Tetragonal La2Er2In2O from first principles

La2Er2In2O was built from La2Sc2In2O (I4/mmm; itself a constructed crystal) by replacing Sc by Er.

How was it computed?
Structure relaxed by PBEsol in our DFT code. Relaxed separately: the hybrid HSE06 (our DFT code) and the machine-learned potential SevenNet-l3i5.

Computing times, on virtual CPUs of a shared AMD EPYC server
Method | k-points | One run
PBEsol (our DFT code) | 9×9×9 | 1.8 min on 4 CPUs
r2SCAN (VASP) | 9×9×9 | not given
HSEsol (our DFT code) | 7×7×7 | 5.2 min on 16 CPUs
HSE06 (our DFT code) | 7×7×7 | 5.9 min on 16 CPUs
SevenNet-l3i5 | n/a | under 1 s on 1 CPU
One run is the wall time to compute the 7-atom cell from scratch, at fixed geometry with those k-points, plus any analysis of its bands, orbitals and charges, which differs between methods.

PBEsol: Without U the 4f levels lie too near the Fermi level. HSE06: An open 4f shell can settle in one of several states, which need not be the lowest. HSE06 tends to make a metal's bands too wide and its moments too large, so a GGA is often nearer to measurement. The density of states is a broadened average over interpolated bands, and can be 20% or more from the value at the Fermi level itself. The spins were started parallel, and another order may lie lower. A review of the runs doubts the density of states, as the average over energy may be far from the value at the Fermi level itself, and can even change the other way.

Where are the atoms?
The crystal is tetragonal (I4/mmm). Its primitive cell in fractional coordinates:
a, b, c = 4.713, 4.713, 8.892 Å; α, β, γ = 105.37°, 74.63°, 90°
O 0 0 0
Er 0.5 0 0
Er 0 0.5 0
In 0.3689 0.6311 0.2622
In 0.6311 0.3689 0.7378
La 0.1662 0.8338 0.6675
La 0.8338 0.1662 0.3325

What does the calculation predict?
Property | PBEsol | HSE06 | SevenNet-l3i5
Formation energy (eV/atom) | −1.207 | n/a | −1.206
Spin moment per atom (μB) | 0.74 | 0.86 | n/a
Volume per atom (Å³) | 26.16 | 27.16 | 26.97
Bulk modulus (GPa) | n/a | n/a | 65
Density of states at E_F (states/eV per atom) | 1.81 | 0.35 | n/a

It has no band gap in PBEsol, and the states at the Fermi level are mainly Er f. It has none in HSEsol or HSE06 either. r2SCAN in the program VASP disagrees on the formation energy, giving −1.534 eV/atom.

What is known of its stability?
At 0 K, SevenNet-l3i5 finds it unstable, with imaginary vibration in a supercell of 28 atoms (down to 43i cm⁻¹).